Relaxed crystal structures

Re2PtN (P-6m2), relaxed in r2SCAN:
{"group": "P-6m2", "cell": {"a": 2.786, "c": 7.373}, "sites": [["Pt", "1a", 0, 0, 0], ["Re", "2h", "1/3", "2/3", 0.3075], ["N", "1b", 0, 0, 0.5]]}

Re3N (P-6m2), relaxed in r2SCAN:
{"group": "P-6m2", "cell": {"a": 2.813, "c": 7.131}, "sites": [["Re", "1a", 0, 0, 0], ["Re", "2h", "1/3", "2/3", 0.3014], ["N", "1b", 0, 0, 0.5]]}

WRe2N (P-6m2), relaxed in r2SCAN:
{"group": "P-6m2", "cell": {"a": 2.836, "c": 7.215}, "sites": [["W", "1a", 0, 0, 0], ["Re", "2h", "1/3", "2/3", 0.3052], ["N", "1b", 0, 0, 0.5]]}

WRe2N (P3m1), relaxed in r2SCAN:
{"group": "P3m1", "cell": {"a": 2.83, "c": 7.206}, "sites": [["Re", "1a", 0, 0, 0], ["W", "1b", "1/3", "2/3", 0.3146], ["Re", "1b", "1/3", "2/3", 0.708], ["N", "1a", 0, 0, 0.5112]]}

W2RuN (P-6m2), relaxed in r2SCAN:
{"group": "P-6m2", "cell": {"a": 2.837, "c": 7.162}, "sites": [["Ru", "1a", 0, 0, 0], ["W", "2h", "1/3", "2/3", 0.3012], ["N", "1b", 0, 0, 0.5]]}

W2IrN (P-6m2), relaxed in r2SCAN:
{"group": "P-6m2", "cell": {"a": 2.839, "c": 7.196}, "sites": [["Ir", "1a", 0, 0, 0], ["W", "2h", "1/3", "2/3", 0.3019], ["N", "1b", 0, 0, 0.5]]}

VPt2N (R3m), relaxed in r2SCAN:
{"group": "R3m", "cell": {"a": 2.828, "c": 22.254}, "sites": [["V", "3a", 0, 0, 0], ["N", "3a", 0, 0, 0.7089], ["Pt", "3a", 0, 0, 0.8], ["Pt", "3a", 0, 0, 0.5727]]}

VPt2N (R3m), relaxed in r2SCAN:
{"group": "R3m", "cell": {"a": 2.758, "c": 88.128}, "sites": [["V", "3a", 0, 0, 0], ["V", "3a", 0, 0, 0.0296], ["V", "3a", 0, 0, 0.0594], ["V", "3a", 0, 0, 0.0895], ["N", "3a", 0, 0, 0.6812], ["N", "3a", 0, 0, 0.7111], ["N", "3a", 0, 0, 0.7405], ["N", "3a", 0, 0, 0.7687], ["Pt", "3a", 0, 0, 0.7912], ["Pt", "3a", 0, 0, 0.4845], ["Pt", "3a", 0, 0, 0.1775], ["Pt", "3a", 0, 0, 0.8703], ["Pt", "3a", 0, 0, 0.5632], ["Pt", "3a", 0, 0, 0.2561], ["Pt", "3a", 0, 0, 0.9491], ["Pt", "3a", 0, 0, 0.6431]]}

VIr2N (R3m), relaxed in r2SCAN:
{"group": "R3m", "cell": {"a": 2.73, "c": 85.826}, "sites": [["V", "3a", 0, 0, 0], ["V", "3a", 0, 0, 0.0305], ["V", "3a", 0, 0, 0.0612], ["V", "3a", 0, 0, 0.0922], ["N", "3a", 0, 0, 0.6818], ["N", "3a", 0, 0, 0.7125], ["N", "3a", 0, 0, 0.7428], ["N", "3a", 0, 0, 0.7719], ["Ir", "3a", 0, 0, 0.7949], ["Ir", "3a", 0, 0, 0.487], ["Ir", "3a", 0, 0, 0.1795], ["Ir", "3a", 0, 0, 0.872], ["Ir", "3a", 0, 0, 0.5645], ["Ir", "3a", 0, 0, 0.2569], ["Ir", "3a", 0, 0, 0.9493], ["Ir", "3a", 0, 0, 0.6424]]}

VIr2N (R3m), relaxed in r2SCAN:
{"group": "R3m", "cell": {"a": 2.725, "c": 128.468}, "sites": [["V", "3a", 0, 0, 0], ["V", "3a", 0, 0, 0.0204], ["V", "3a", 0, 0, 0.0409], ["V", "3a", 0, 0, 0.0614], ["V", "3a", 0, 0, 0.082], ["V", "3a", 0, 0, 0.1026], ["N", "3a", 0, 0, 0.6768], ["N", "3a", 0, 0, 0.6973], ["N", "3a", 0, 0, 0.7178], ["N", "3a", 0, 0, 0.7383], ["N", "3a", 0, 0, 0.7586], ["N", "3a", 0, 0, 0.7781], ["Ir", "3a", 0, 0, 0.7935], ["Ir", "3a", 0, 0, 0.1438], ["Ir", "3a", 0, 0, 0.4944], ["Ir", "3a", 0, 0, 0.8451], ["Ir", "3a", 0, 0, 0.1956], ["Ir", "3a", 0, 0, 0.5462], ["Ir", "3a", 0, 0, 0.8968], ["Ir", "3a", 0, 0, 0.2474], ["Ir", "3a", 0, 0, 0.598], ["Ir", "3a", 0, 0, 0.9486], ["Ir", "3a", 0, 0, 0.299], ["Ir", "3a", 0, 0, 0.6503]]}

W2OsN (P-6m2), relaxed in r2SCAN:
{"group": "P-6m2", "cell": {"a": 2.839, "c": 7.194}, "sites": [["Os", "1a", 0, 0, 0], ["W", "2h", "1/3", "2/3", 0.3021], ["N", "1b", 0, 0, 0.5]]}

W2OsN (P-6m2), relaxed in PBEsol:
{"group": "P-6m2", "cell": {"a": 2.83, "c": 7.165}, "sites": [["Os", "1a", 0, 0, 0], ["W", "2h", "1/3", "2/3", 0.3027], ["N", "1b", 0, 0, 0.5]]}

W2OsN (P63/mmc), relaxed in r2SCAN:
{"group": "P6_3/mmc", "cell": {"a": 2.841, "c": 14.318}, "sites": [["N", "2a", 0, 0, 0], ["Os", "2b", 0, 0, 0.25], ["W", "4f", "1/3", "2/3", 0.0983]]}
